Relaxed structures: F-43m AlAs(110) on P63/mmc AgAlO2(10-10)

3 cells of AlAs(110) on 2 of AgAlO2(10-10), with [001] along [1-210]; the film is strained by +1.7% and +1.3% in the plane and −0.7% along its normal. The learned potential PET-MAD placed the film on the substrate, for up to three pairs of terminations. DFT then relaxed up to 6 Å on each side of the interface, with the rest of the substrate held and the rest of the film rigid, and the same atoms of each slab alone.

The interface (32 Ag, 59 Al, 27 As and 64 O atoms), relaxed in r2SCAN+rVV10:
182
Lattice="5.7384 0 0 0 12.2236 0 0 0 50.4" pbc="T T F"
Ag 0.002 3.053 6.649
Ag 2.872 3.053 6.649
O 2.868 0.948 6.83
O 5.737 0.948 6.83
O 2.867 5.158 6.83
O 5.737 5.158 6.83
Al 1.434 0.211 7.667
Al 4.303 0.211 7.667
Al 1.434 5.895 7.667
Al 4.303 5.895 7.667
O 2.868 7.041 8.369
O 5.737 7.041 8.369
Ag 0.001 9.167 8.371
Ag 2.87 9.167 8.371
O 2.868 11.29 8.37
O 5.737 11.29 8.37
Ag 1.435 3.055 9.247
Ag 4.304 3.055 9.247
O 1.435 0.957 9.356
O 4.304 0.957 9.356
O 1.434 5.152 9.356
O 4.303 5.152 9.356
Al 0 6.134 10.12
Al 2.869 6.134 10.12
Al 0 12.2 10.12
Al 2.869 12.2 10.12
O 1.435 7.079 10.935
O 4.304 7.079 10.935
Ag 1.436 9.167 10.906
Ag 4.305 9.167 10.906
O 1.434 11.254 10.936
O 4.303 11.254 10.936
O 0 0.942 11.777
O 2.869 0.942 11.777
Ag 0.001 3.056 11.753
Ag 2.87 3.056 11.753
O 0 5.169 11.777
O 2.869 5.169 11.777
Al 1.435 0 12.598
Al 4.304 0 12.598
Al 1.435 6.112 12.598
Al 4.304 6.112 12.598
O 0 7.065 13.426
O 2.869 7.065 13.426
Ag 0 9.168 13.426
Ag 2.869 9.168 13.426
O 0 11.27 13.426
O 2.869 11.27 13.426
O 1.435 0.954 14.254
O 4.304 0.954 14.254
Ag 1.435 3.056 14.254
Ag 4.304 3.056 14.254
O 1.435 5.158 14.254
O 4.304 5.158 14.254
Al 0 0 15.083
Al 2.869 0 15.083
Al 0 6.112 15.083
Al 2.869 6.112 15.083
O 1.435 7.065 15.911
O 4.304 7.065 15.911
Ag 1.435 9.168 15.911
Ag 4.304 9.168 15.911
O 1.435 11.27 15.911
O 4.304 11.27 15.911
O 0 0.954 16.739
O 2.869 0.954 16.739
Ag 0 3.056 16.739
Ag 2.869 3.056 16.739
O 0 5.158 16.739
O 2.869 5.158 16.739
Al 1.435 0 17.567
Al 4.304 0 17.567
Al 1.435 6.112 17.567
Al 4.304 6.112 17.567
O 0 7.065 18.396
O 2.869 7.065 18.396
Ag 0 9.168 18.396
Ag 2.869 9.168 18.396
O 0 11.27 18.396
O 2.869 11.27 18.396
O 1.435 0.954 19.224
O 4.304 0.954 19.224
Ag 1.435 3.056 19.224
Ag 4.304 3.056 19.224
O 1.435 5.158 19.224
O 4.304 5.158 19.224
Al 0 0 20.052
Al 2.869 0 20.052
Al 0 6.112 20.052
Al 2.869 6.112 20.052
O 1.438 7.062 20.884
O 4.301 7.062 20.878
Ag 1.441 9.168 20.88
Ag 4.306 9.168 20.891
O 1.438 11.274 20.885
O 4.301 11.275 20.879
O 2.871 0.961 21.716
O 5.738 0.964 21.711
O 2.87 5.153 21.717
O 5.738 5.15 21.713
Ag 0.001 3.057 21.762
Ag 2.869 3.057 21.764
Al 1.441 0.021 22.525
Al 4.299 0.021 22.527
Al 1.441 6.094 22.525
Al 4.299 6.095 22.527
O 5.725 7.068 23.308
O 5.725 11.273 23.309
O 2.889 7.058 23.367
Ag 0.038 9.17 23.367
Ag 2.864 9.17 23.385
O 2.889 11.282 23.368
O 1.424 0.978 24.212
O 1.424 5.141 24.214
O 4.312 0.952 24.252
Ag 1.435 3.059 24.336
Ag 4.305 3.059 24.342
O 4.312 5.167 24.254
Al 0.036 6.236 24.939
Al 0.037 12.108 24.939
Al 2.837 6.158 25.031
Al 2.837 12.185 25.03
O 1.413 7.042 25.743
Ag 4.368 9.173 25.734
O 1.413 11.303 25.744
O 4.389 6.873 25.985
Ag 1.424 9.172 25.957
O 4.389 11.473 25.986
As 2.688 1.161 27.607
As 2.688 4.965 27.608
Al 4.075 6.973 27.775
Al 4.075 11.375 27.775
As 3.031 9.174 28.036
Al 3.94 3.062 28.254
As 5.715 7.096 29.614
As 5.715 11.254 29.615
Al 1.4 1.022 29.677
Al 1.399 5.105 29.677
Al 1.322 9.175 29.712
As 0.024 3.063 29.791
Al 4.265 7.141 31.641
Al 4.265 11.211 31.641
As 2.843 1.021 31.673
Al 4.231 3.064 31.723
As 2.843 5.107 31.673
As 2.822 9.176 31.683
Al 1.384 1.027 33.66
As 5.707 3.064 33.66
Al 1.384 5.101 33.66
As 5.707 7.139 33.66
Al 1.384 9.176 33.66
As 5.707 11.213 33.66
As 2.837 1.027 35.649
Al 4.253 3.064 35.649
As 2.837 5.101 35.649
Al 4.253 7.138 35.649
As 2.837 9.176 35.649
Al 4.253 11.213 35.649
Al 1.384 1.027 37.638
As 5.707 3.064 37.638
Al 1.384 5.101 37.638
As 5.707 7.139 37.638
Al 1.384 9.176 37.638
As 5.707 11.213 37.638
As 2.811 1.029 39.643
Al 4.24 3.066 39.608
As 2.811 5.103 39.643
Al 4.24 7.141 39.608
As 2.811 9.178 39.643
Al 4.24 11.215 39.608
As 5.72 3.061 41.6
As 5.72 7.136 41.6
As 5.72 11.21 41.6
Al 1.398 1.024 41.7
Al 1.398 5.099 41.7
Al 1.398 9.173 41.7
Al 3.831 3.064 43.126
Al 3.831 7.139 43.126
Al 3.831 11.213 43.126
As 2.686 1.024 43.792
As 2.686 5.098 43.792
As 2.686 9.173 43.792

The strained slab of F-43m AlAs(110) alone (27 Al and 27 As atoms), relaxed in r2SCAN+rVV10:
54
Lattice="5.7384 0 0 0 12.2236 0 0 0 30.24" pbc="T T F"
As 2.686 1.026 6.979
As 2.686 5.1 6.979
As 2.686 9.175 6.979
Al 3.833 3.066 7.643
Al 3.832 7.141 7.644
Al 3.833 11.216 7.643
Al 1.401 1.025 9.071
Al 1.401 5.1 9.071
Al 1.401 9.174 9.071
As 5.723 3.063 9.167
As 5.723 7.137 9.167
As 5.723 11.212 9.167
As 2.82 1.03 11.126
As 2.82 5.105 11.126
As 2.82 9.18 11.126
Al 4.248 3.068 11.159
Al 4.248 7.142 11.159
Al 4.248 11.217 11.159
Al 1.389 1.028 13.129
As 5.712 3.066 13.129
Al 1.389 5.103 13.129
As 5.712 7.14 13.129
Al 1.389 9.177 13.129
As 5.712 11.215 13.129
As 2.842 1.029 15.118
Al 4.259 3.066 15.118
As 2.842 5.103 15.118
Al 4.259 7.14 15.118
As 2.842 9.178 15.118
Al 4.259 11.215 15.118
Al 1.389 1.028 17.107
As 5.712 3.066 17.107
Al 1.389 5.103 17.107
As 5.712 7.14 17.107
Al 1.389 9.177 17.107
As 5.712 11.215 17.107
As 2.816 1.03 19.112
Al 4.245 3.068 19.077
As 2.816 5.105 19.112
Al 4.245 7.142 19.077
As 2.816 9.18 19.112
Al 4.245 11.217 19.077
As 5.725 3.063 21.069
As 5.725 7.137 21.069
As 5.725 11.212 21.069
Al 1.403 1.026 21.169
Al 1.403 5.1 21.169
Al 1.403 9.175 21.169
Al 3.837 3.066 22.595
Al 3.837 7.141 22.595
Al 3.837 11.215 22.595
As 2.692 1.026 23.261
As 2.692 5.1 23.261
As 2.692 9.175 23.261
